Relaxed point defects in S9Al5Ag3 (P1)

Each is one defect in a periodic cell, named by the atoms that it adds and removes. Nearby atoms may have rearranged, and its site needn't be the most stable one. Unless it was free, the lattice is the bulk crystal's, which may come from another functional.

P in place of one S atom (Ag12Al20PS35, charge -1), relaxed in r2SCAN:
68
Lattice="-6.2312 -0.0366 -9.9219 -0.0073 -12.6032 -0.042 -5.4715 -6.2719 9.8941" pbc="T T T"
S -5.228 -10.206 -7.297
S -5.211 -3.902 -7.283
Al -5.157 -12.432 -7.047
Al -5.146 -6.135 -7.016
S -7.017 -13.058 -5.994
Ag -7.33 -9.234 -5.96
S -7.011 -6.726 -5.971
Ag -7.344 -2.965 -5.996
Ag -2.958 -12.467 -4.052
Ag -3.115 -6.135 -4.048
Al -6.733 -12.505 -3.835
S -2.9 -10 -3.773
Al -6.674 -6.209 -3.78
S -2.895 -3.615 -3.795
S -6.491 -10.283 -3.698
S -6.534 -3.928 -3.708
Ag -8.754 -15.538 -3.241
Ag -8.699 -9.222 -3.227
S -4.993 -13.409 -2.775
S -8.726 -13.047 -2.836
S -8.742 -6.73 -2.818
Al -4.722 -9.249 -2.689
P -4.911 -7.017 -2.676
Al -4.745 -3.037 -2.689
S -9.048 -16.477 -0.733
Al -8.766 -12.412 -0.689
S -9.036 -10.175 -0.714
Al -8.758 -6.114 -0.673
Al -0.995 -12.664 -0.526
S -0.989 -10.228 -0.534
S -4.675 -9.975 -0.511
Al -1.017 -6.393 -0.52
Ag -4.54 -6.131 -0.463
S -0.995 -3.936 -0.517
S -4.698 -3.587 -0.491
Ag -4.561 -12.47 -0.444
S -6.978 -13.079 0.412
Al -10.713 -15.808 0.537
S -10.692 -13.369 0.476
S -10.691 -7.066 0.52
S -6.999 -6.76 0.478
Ag -6.999 -15.615 0.594
Al -10.709 -9.513 0.552
Ag -6.94 -9.291 0.573
Al -2.979 -9.25 0.716
Al -2.96 -2.944 0.723
S -2.571 -13.344 0.825
S -2.565 -7.051 0.87
Al -6.944 -12.503 2.623
S -3.09 -10.182 2.724
Al -6.964 -6.203 2.677
S -3.107 -3.893 2.716
S -6.926 -16.587 2.889
S -6.899 -10.287 2.878
S -5.059 -13.451 3.391
S -5.078 -7.151 3.437
S -8.773 -13.416 3.519
Al -5.031 -15.686 3.61
Al -5.018 -9.386 3.641
S -8.798 -7.106 3.596
Ag -4.537 -12.443 5.583
Ag -4.525 -6.137 5.613
S -4.781 -16.222 5.844
S -4.763 -9.924 5.88
Al -6.547 -15.552 7.055
Al -6.532 -9.258 7.087
S -6.395 -13.319 7.284
S -6.395 -7.021 7.326

P in place of one S atom (Ag12Al20PS35, charge +1), loosely relaxed in r2SCAN:
68
Lattice="-6.2312 -0.0366 -9.9219 -0.0073 -12.6032 -0.042 -5.4715 -6.2719 9.8941" pbc="T T T"
S -5.211 -10.167 -7.276
S -5.171 -3.874 -7.264
Al -5.132 -12.397 -7.051
Al -5.182 -6.094 -7.013
S -6.983 -13.066 -6.008
Ag -7.359 -9.25 -6.007
S -7.058 -6.735 -6.012
Ag -7.332 -2.958 -6.049
Ag -2.986 -12.465 -4.077
Al -6.775 -6.157 -3.859
Ag -3.044 -6.076 -3.898
Al -6.747 -12.528 -3.845
S -2.882 -9.957 -3.839
S -2.885 -3.585 -3.781
S -6.507 -10.299 -3.738
S -6.518 -3.92 -3.724
Ag -8.75 -15.55 -3.212
Ag -8.687 -9.23 -3.218
S -8.71 -13.063 -2.793
P -4.916 -7.081 -2.782
S -8.732 -6.737 -2.825
S -4.985 -13.372 -2.749
Al -4.724 -9.402 -2.717
Al -4.747 -2.993 -2.695
S -9.019 -16.465 -0.71
Al -8.781 -12.387 -0.66
S -9.028 -10.154 -0.713
Al -8.762 -6.093 -0.685
Ag -4.697 -6.183 -0.562
Al -1 -12.654 -0.529
S -0.985 -10.215 -0.533
S -4.703 -9.948 -0.522
Al -0.993 -6.366 -0.501
S -0.976 -3.917 -0.513
S -4.658 -3.632 -0.525
Ag -4.745 -12.49 -0.361
S -6.944 -6.813 0.4
Al -10.702 -15.804 0.55
Ag -6.889 -15.627 0.532
S -10.697 -13.348 0.537
S -10.674 -7.044 0.511
S -7.077 -13.1 0.558
Al -10.694 -9.489 0.565
Ag -6.951 -9.367 0.629
Al -2.96 -9.251 0.698
Al -2.934 -2.925 0.718
S -2.618 -13.315 0.784
S -2.645 -7.025 0.767
Al -6.871 -6.167 2.648
S -3.102 -10.201 2.689
S -3.104 -3.88 2.701
Al -6.951 -12.468 2.758
S -6.898 -16.559 2.851
S -6.92 -10.251 2.952
S -5 -7.13 3.39
S -5.058 -13.42 3.452
S -8.733 -7.063 3.529
Al -5.01 -15.662 3.618
Al -4.998 -9.366 3.642
S -8.828 -13.336 3.746
Ag -4.499 -12.399 5.632
Ag -4.535 -6.128 5.588
S -4.767 -16.222 5.85
S -4.749 -9.891 5.884
Al -6.526 -15.556 7.064
Al -6.502 -9.218 7.102
S -6.379 -13.309 7.295
S -6.394 -6.98 7.311
